Relaxed structures: R-3m MoB2(10-14) on Fm-3m Cu(111)

3 cells of MoB2(10-14) on 12 of Cu(111), with [20-2-1] along [01-1]; the film is strained by −2.8% and −3.2% in the plane and +1.3% along its normal. The learned potential PET-MAD placed the film on the substrate, for up to three pairs of terminations. DFT then relaxed up to 6 Å on each side of the interface, with the rest of the substrate held and the rest of the film rigid, and the same atoms of each slab alone.

The interface (60 B, 72 Cu and 30 Mo atoms), relaxed in r2SCAN+rVV10:
162
Lattice="-3.7859 -6.5574 0 7.5718 -4.3716 0 0 0 35.84" pbc="T T F"
Cu 1.262 -8.019 6.692
Cu 3.787 -8.019 6.692
Cu -2.523 -5.834 6.692
Cu 0.001 -5.834 6.692
Cu 2.524 -5.834 6.692
Cu 5.048 -5.834 6.692
Cu -1.261 -3.648 6.692
Cu 1.262 -3.648 6.692
Cu 3.786 -3.648 6.692
Cu 6.31 -3.648 6.692
Cu 0.001 -1.462 6.692
Cu 2.525 -1.462 6.692
Cu 3.786 -9.477 8.719
Cu 0 -7.291 8.719
Cu 2.524 -7.291 8.719
Cu 5.048 -7.291 8.719
Cu -1.262 -5.106 8.719
Cu 1.262 -5.106 8.719
Cu 3.786 -5.106 8.719
Cu 6.31 -5.106 8.719
Cu 0 -2.92 8.719
Cu 2.524 -2.92 8.719
Cu 5.048 -2.92 8.719
Cu 1.262 -0.734 8.719
Cu 0.005 -8.741 10.752
Cu 2.529 -8.741 10.752
Cu -3.781 -6.555 10.752
Cu -1.257 -6.555 10.752
Cu 1.267 -6.555 10.752
Cu 3.791 -6.555 10.752
Cu -2.519 -4.369 10.752
Cu 0.005 -4.369 10.752
Cu 2.529 -4.369 10.752
Cu 5.053 -4.369 10.752
Cu -1.257 -2.184 10.752
Cu 1.267 -2.184 10.752
Cu -2.502 -5.856 12.748
Cu -1.257 -8.013 12.825
Cu 1.276 -8.032 12.806
Cu 3.804 -8.022 12.758
Cu 0.062 -5.852 12.76
Cu 2.552 -5.829 12.81
Cu 5.055 -5.782 12.788
Cu 6.284 -3.663 12.79
Cu -1.228 -3.635 12.761
Cu 1.269 -3.615 12.825
Cu 3.765 -3.636 12.828
Cu -0.023 -1.449 12.843
Cu 3.76 -9.541 14.706
Cu 5.074 -7.206 14.707
Cu -1.209 -5.127 14.675
Cu 2.554 -7.311 14.818
Cu 1.277 -5.05 14.83
Cu 0.005 -7.271 14.855
Cu 3.776 -5.064 14.914
Cu -0.035 -2.872 14.94
Cu 5.007 -2.93 14.886
Cu 1.199 -0.731 14.87
Cu 2.488 -2.856 14.952
Cu 6.277 -5.091 15.079
Cu -2.492 -4.354 16.455
Cu 2.645 -8.883 16.782
Cu 3.891 -6.622 16.827
Cu -1.365 -6.542 16.793
Cu 1.378 -6.487 16.809
Cu -0.054 -4.401 16.831
Cu 0.068 -8.658 16.998
Cu 2.582 -4.294 16.976
Cu 1.261 -2.178 17.098
Cu 5.061 -4.365 17.175
Cu -0.015 -0.091 17.268
Cu -1.253 -2.259 17.412
B 2.784 -9.816 18.816
B -2.204 -6.947 18.806
B 4.573 -6.78 18.818
B 2.058 -5.329 18.768
B -0.457 -3.87 18.818
Mo -2.605 -4.67 18.879
B 0.321 -8.339 19.012
Mo 2.42 -7.575 18.969
Mo -0.07 -6.138 18.968
B 3.493 -5.743 19.609
B 0.982 -4.291 19.604
B -1.559 -2.847 19.617
B -3.595 -6.374 19.803
Mo 5.623 -4.995 19.822
Mo 3.095 -3.536 19.802
Mo 0.56 -2.074 19.819
B 1.471 -9.308 19.88
B -1.1 -7.827 19.872
B -2.944 -5.248 21.11
B 2.111 -8.159 21.155
Mo 4.248 -7.368 21.184
B -0.422 -6.699 21.153
Mo 1.721 -5.909 21.204
B 3.86 -5.114 21.24
Mo -0.804 -4.452 21.186
B 1.341 -3.659 21.237
B -1.188 -2.206 21.248
B 5.297 -5.545 22.062
B 2.775 -4.084 22.059
B 0.25 -2.631 22.061
Mo -0.127 -0.367 22.139
B 3.289 -9.042 22.213
B 0.757 -7.581 22.223
B -1.774 -6.12 22.212
Mo 4.923 -3.287 22.152
Mo 2.39 -1.827 22.15
B 3.93 -7.919 23.475
B 1.405 -6.461 23.477
Mo 3.55 -5.66 23.545
B -1.12 -5.003 23.474
Mo 1.024 -4.202 23.546
B 5.696 -4.855 23.623
B 3.17 -3.398 23.623
Mo -1.499 -2.745 23.55
B 0.646 -1.939 23.622
B 4.598 -3.838 24.442
B 2.074 -2.381 24.442
B -0.45 -0.924 24.442
Mo 2.964 -9.587 24.498
Mo 0.44 -8.13 24.498
Mo -2.084 -6.673 24.498
B 2.583 -7.338 24.574
B 0.059 -5.881 24.574
B -2.465 -4.424 24.574
B 3.243 -6.187 25.835
B 0.719 -4.73 25.835
B -1.805 -3.273 25.835
Mo 5.381 -5.396 25.903
Mo 2.857 -3.939 25.903
Mo 0.333 -2.482 25.903
B 5.012 -3.122 25.989
B 2.488 -1.664 25.989
B -0.036 -0.207 25.989
B 2.662 -10.106 26.808
B 0.138 -8.649 26.808
B -2.385 -7.192 26.808
Mo 2.275 -7.865 26.87
B 4.406 -7.088 26.924
Mo -0.249 -6.408 26.87
B 1.882 -5.63 26.924
Mo -2.772 -4.951 26.87
B -0.642 -4.173 26.924
Mo 4.672 -3.71 28.173
Mo 2.148 -2.252 28.173
Mo -0.376 -0.795 28.173
B 5.083 -5.913 28.288
B 2.559 -4.455 28.288
B 0.035 -2.998 28.288
B 2.972 -9.569 28.57
B 0.448 -8.112 28.57
B -2.076 -6.654 28.57
B 3.632 -5.511 29.021
B 1.108 -4.054 29.021
B -1.416 -2.596 29.021
Mo 4.055 -7.696 29.082
Mo 1.531 -6.239 29.082
Mo -0.993 -4.782 29.082
B 1.941 -8.443 29.211
B -0.583 -6.986 29.211
B -3.107 -5.529 29.211

The strained slab of R-3m MoB2(10-14) alone (60 B and 30 Mo atoms), relaxed in r2SCAN+rVV10:
90
Lattice="-3.7859 -6.5574 0 7.5718 -4.3716 0 0 0 24" pbc="T T F"
B 4.558 -6.823 6.798
B 2.034 -5.366 6.798
B -0.49 -3.909 6.798
B 2.856 -9.772 6.928
B 0.332 -8.315 6.928
Mo 2.442 -7.574 6.924
B -2.192 -6.858 6.928
Mo -0.082 -6.117 6.924
Mo -2.606 -4.66 6.924
B 3.545 -5.664 7.375
B 1.021 -4.207 7.375
B -1.503 -2.75 7.375
B 1.437 -9.315 7.765
B -1.087 -7.858 7.765
B -3.611 -6.401 7.765
Mo 5.618 -4.988 7.84
Mo 3.094 -3.53 7.84
Mo 0.57 -2.073 7.84
B 2.11 -8.149 9.089
B -0.414 -6.692 9.089
B -2.938 -5.235 9.089
Mo 4.247 -7.362 9.163
Mo 1.723 -5.905 9.163
B 3.855 -5.127 9.203
Mo -0.8 -4.448 9.163
B 1.331 -3.67 9.203
B -1.193 -2.213 9.203
B 5.308 -5.524 10.013
B 2.784 -4.067 10.013
B 0.26 -2.61 10.013
Mo 4.928 -3.269 10.146
Mo 2.404 -1.812 10.146
Mo -0.12 -0.355 10.146
B 3.286 -9.028 10.177
B 0.762 -7.571 10.177
B -1.762 -6.114 10.177
B 3.934 -7.908 11.442
B 1.41 -6.451 11.442
B -1.114 -4.994 11.442
Mo 3.552 -5.651 11.514
Mo 1.028 -4.194 11.514
Mo -1.496 -2.737 11.514
B 5.69 -4.861 11.599
B 3.166 -3.404 11.599
B 0.642 -1.947 11.599
B 4.604 -3.827 12.411
B 2.08 -2.37 12.411
B -0.444 -0.913 12.411
Mo 2.97 -9.576 12.468
Mo 0.446 -8.118 12.468
B 2.589 -7.327 12.543
Mo -2.078 -6.661 12.468
B 0.065 -5.87 12.543
B -2.459 -4.412 12.543
B 3.248 -6.176 13.804
B 0.724 -4.719 13.804
B -1.8 -3.261 13.804
Mo 5.387 -5.385 13.872
Mo 2.863 -3.928 13.872
Mo 0.339 -2.47 13.872
B 5.018 -3.11 13.959
B 2.494 -1.653 13.959
B -0.03 -0.196 13.959
B 2.668 -10.095 14.777
B 0.144 -8.638 14.777
Mo 2.281 -7.854 14.84
B -2.38 -7.181 14.777
Mo -0.243 -6.396 14.84
Mo -2.767 -4.939 14.84
B 4.412 -7.076 14.893
B 1.888 -5.619 14.893
B -0.636 -4.162 14.893
Mo 4.678 -3.698 16.142
Mo 2.154 -2.241 16.142
Mo -0.37 -0.784 16.142
B 5.089 -5.901 16.258
B 2.565 -4.444 16.258
B 0.041 -2.987 16.258
B 2.978 -9.557 16.54
B 0.454 -8.1 16.54
B -2.07 -6.643 16.54
B 3.638 -5.5 16.991
B 1.114 -4.042 16.991
B -1.41 -2.585 16.991
Mo 4.06 -7.685 17.051
Mo 1.537 -6.227 17.051
Mo -0.987 -4.77 17.051
B 1.947 -8.432 17.181
B -0.577 -6.975 17.181
B -3.101 -5.518 17.181
